Relaxed structures from a DFT study of Cl substituting for Ti at the metastable form of the coincidence interface of C54 TiSi2(001) with N-terminated TiN(111)

They can include metastable forms and reference structures, such as a clean host or a free molecule. Learned potentials proposed many of the starting structures, and made any amorphous part.

A slab (N76Si80Ti97, net moment 0.4 μB), relaxed in r2SCAN with the first 59 atoms held:
253
Lattice="11.873 4.1324 0 2.3153 12.3972 0 0 0 33.23" pbc="T T F"
Ti 6.681 12.847 12.448
Ti 1.513 0.639 12.522
Ti 5.979 2.877 12.541
Ti 7.616 5.262 12.514
Ti 4.733 5.464 12.549
Ti 12.098 7.407 12.549
Ti 9.21 7.651 12.517
Ti 6.356 7.856 12.505
Ti 3.435 8.077 12.505
Ti 7.928 10.238 12.548
Ti 5.11 10.427 12.481
Ti 3.102 3.053 12.57
Ti 10.534 5.026 12.566
Ti 1.791 5.681 12.616
Ti 10.799 10.035 12.579
Ti 2.23 10.663 12.608
Ti 12.423 12.433 12.615
Ti 9.538 12.677 12.582
Ti 11.206 15.053 12.567
N 4.486 2.087 13.59
N 1.609 2.26 13.645
N 10.602 6.675 13.614
N 7.726 6.929 13.596
N 1.984 7.333 13.628
N 6.113 4.529 13.705
N 6.452 9.472 13.668
N 5.291 12.108 13.702
N 9.004 4.4 13.827
N 9.258 9.31 13.815
N 3.703 9.65 13.781
N 10.833 11.763 13.75
N 7.948 11.984 13.769
N 2.391 12.278 13.806
N 9.711 14.342 13.759
N 12.093 9.033 13.856
N 12.606 14.183 13.867
N 3.217 4.712 14.22
N 4.814 7.095 14.188
Si 4.128 8.533 15.147
Ti 4.155 11.219 15.131
Si 6.618 12.36 15.052
Ti 9.077 11.016 15.167
Si 8.97 5.514 15.3
Ti 6.744 7.011 15.324
Ti 11.276 15.274 15.314
Si 1.839 1.852 15.378
Ti 4.311 2.91 15.352
Si 6.627 4.293 15.409
Si 4.253 5.746 15.351
Ti 11.431 7.12 15.373
Si 9.136 8.355 15.383
Si 6.536 9.832 15.397
Si 11.361 12.067 15.446
Si 13.204 13.62 15.448
Si 9.004 14.188 15.393
Si 11.645 4.557 15.455
Ti 1.834 7.019 15.526
Si 11.561 9.672 15.485
Si 1.997 4.238 15.583
N 4.492 2.131 6.512
N 1.606 2.35 6.52
N 8.991 4.295 6.523
N 6.107 4.516 6.523
N 3.222 4.738 6.53
N 10.604 6.695 6.522
N 7.722 6.907 6.512
N 4.834 7.121 6.518
N 1.954 7.342 6.543
N 12.217 9.093 6.538
N 9.342 9.304 6.518
N 6.456 9.517 6.503
N 3.566 9.732 6.517
N 10.96 11.694 6.539
N 8.079 11.915 6.509
N 5.188 12.133 6.5
N 2.306 12.348 6.519
N 12.568 14.083 6.536
N 9.697 14.304 6.526
Ti 2.987 1.402 7.331
Ti 11.981 5.747 7.349
Ti 9.1 5.964 7.343
Ti 6.218 6.186 7.342
Ti 7.836 8.576 7.332
Ti 4.951 8.792 7.333
Ti 9.45 10.969 7.347
Ti 6.569 11.188 7.318
Ti 3.688 11.401 7.332
Ti 8.185 13.583 7.337
Ti 7.484 3.576 7.351
Ti 4.6 3.795 7.351
Ti 1.721 4.011 7.361
Ti 3.334 6.402 7.363
Ti 10.717 8.356 7.354
Ti 2.071 9.008 7.37
Ti 12.329 10.752 7.383
Ti 11.067 13.358 7.368
Ti 12.682 15.75 7.355
N 1.493 0.676 8.874
N 5.998 2.849 8.875
N 3.105 3.077 8.881
N 10.494 5.024 8.887
N 7.621 5.236 8.88
N 4.72 5.457 8.894
N 1.838 5.677 8.906
N 12.101 7.426 8.885
N 9.222 7.636 8.881
N 6.335 7.842 8.867
N 3.453 8.063 8.886
N 10.834 10.031 8.911
N 7.962 10.245 8.868
N 5.07 10.464 8.858
N 2.19 10.673 8.89
N 12.447 12.419 8.912
N 9.579 12.639 8.891
N 6.693 12.863 8.865
N 11.199 15.028 8.9
Ti 4.495 2.157 10.019
Ti 1.605 2.348 10.043
Ti 9 4.295 10.035
Ti 10.61 6.686 10.038
Ti 7.711 6.892 10.024
Ti 4.83 7.116 10.023
Ti 9.339 9.3 10.03
Ti 6.451 9.513 10.017
Ti 3.571 9.724 10.035
Ti 8.079 11.912 10.008
Ti 5.183 12.125 9.986
Ti 9.697 14.315 10.037
Ti 6.108 4.52 10.07
Ti 3.228 4.74 10.069
Ti 1.956 7.326 10.096
Ti 12.222 9.089 10.064
Ti 10.96 11.697 10.091
Ti 2.311 12.333 10.059
Ti 12.584 14.077 10.069
N 6.578 11.177 11.229
N 2.992 1.411 11.26
N 7.504 3.576 11.299
N 4.599 3.806 11.309
N 1.727 4.014 11.32
N 12.001 5.738 11.29
N 9.12 5.966 11.294
N 6.206 6.178 11.291
N 3.331 6.391 11.327
N 10.719 8.375 11.299
N 7.827 8.576 11.267
N 4.96 8.772 11.256
N 2.069 9.005 11.328
N 9.433 10.983 11.322
N 3.706 11.385 11.295
N 11.064 13.375 11.332
N 8.193 13.595 11.264
N 12.706 15.745 11.328
N 12.322 10.753 11.353
Ti 3.023 9.063 17.388
Ti 7.818 9.08 17.436
Si 7.784 11.812 17.419
Ti 10.164 13.196 17.431
Ti 5.478 13.251 17.381
Si 7.791 3.545 17.535
Ti 5.463 4.992 17.488
Ti 10.215 4.961 17.461
Si 7.915 6.386 17.545
Si 5.424 7.717 17.496
Si 10.207 10.43 17.54
Si 5.455 10.57 17.473
Si 3.009 11.784 17.47
Si 12.571 14.68 17.51
Si 0.787 2.274 17.619
Si 5.501 2.252 17.585
Si 3.119 3.592 17.6
Si 3.147 6.327 17.567
Si 10.187 7.674 17.587
Ti 12.63 9.088 17.645
Si 12.508 11.756 17.683
Si 10.174 3.582 19.622
Si 3.055 7.721 19.634
Si 7.817 7.707 19.631
Ti 5.451 9.111 19.614
Si 3.122 10.472 19.595
Si 7.858 10.501 19.604
Si 5.405 11.845 19.586
Si 10.137 11.813 19.639
Ti 7.803 13.201 19.646
Ti 12.56 13.246 19.648
Si 10.208 14.599 19.625
Ti 0.72 0.799 19.651
Si 3.128 2.193 19.652
Si 0.692 3.554 19.736
Si 5.42 3.573 19.682
Ti 3.11 4.97 19.716
Ti 7.833 4.959 19.653
Si 10.251 6.332 19.66
Si 5.515 6.378 19.65
Ti 10.206 9.091 19.711
Si 12.6 10.486 19.741
Si 9.082 4.267 21.718
Si 4.298 12.519 21.738
Ti 13.756 15.314 21.715
Si 4.279 1.536 21.799
Ti 1.928 2.925 21.816
Ti 6.693 2.894 21.789
Si 6.617 5.621 21.823
Si 1.864 5.684 21.816
Si 11.403 5.656 21.822
Ti 4.268 6.995 21.783
Ti 9.047 7.046 21.777
Si 1.919 8.426 21.777
Si 6.666 8.38 21.758
Si 4.233 9.761 21.765
Si 8.954 9.806 21.818
Ti 6.605 11.157 21.761
Ti 11.354 11.153 21.822
Si 9.006 12.533 21.833
Si 11.328 13.838 21.768
Si 4.326 4.314 21.901
Si 11.41 8.443 21.888
Si 1.778 1.421 23.801
Si 8.976 5.61 23.819
Si 4.33 8.341 23.814
Si 6.756 9.707 23.835
Si 13.67 13.999 23.774
Ti 11.38 15.24 23.831
Si 8.858 8.431 23.903
Si 6.538 12.587 23.925
Si 8.791 13.935 23.863
Si 6.72 4.229 23.979
Si 11.393 4.245 23.956
Si 1.962 4.487 23.96
Ti 6.639 7.021 24.03
Ti 11.331 7.032 24.048
Ti 1.973 7.112 23.986
Si 11.614 9.748 23.979
Ti 4.292 11.121 23.965
Si 11.586 12.447 23.978
Ti 4.192 2.867 24.058
Si 4.238 5.624 24.135
Ti 8.914 11.161 24.1
Si 1.739 2.973 25.715
Si 3.119 9.156 25.708
Si 10.149 9.155 25.733
Si 10.152 12.956 25.729
Si 5.571 8.856 25.838
Ti 9.785 4.508 25.916
Si 9.125 6.998 25.908
Si 6.678 11.09 25.876
Ti 4.977 13.036 25.991
Ti 12.483 13.916 25.954
Ti 5.564 4.492 26.085
Si 2.664 11.657 26.098
Ti 7.74 13.433 26.088
Si 7.697 2.948 26.193
Si 3.826 2.844 26.778
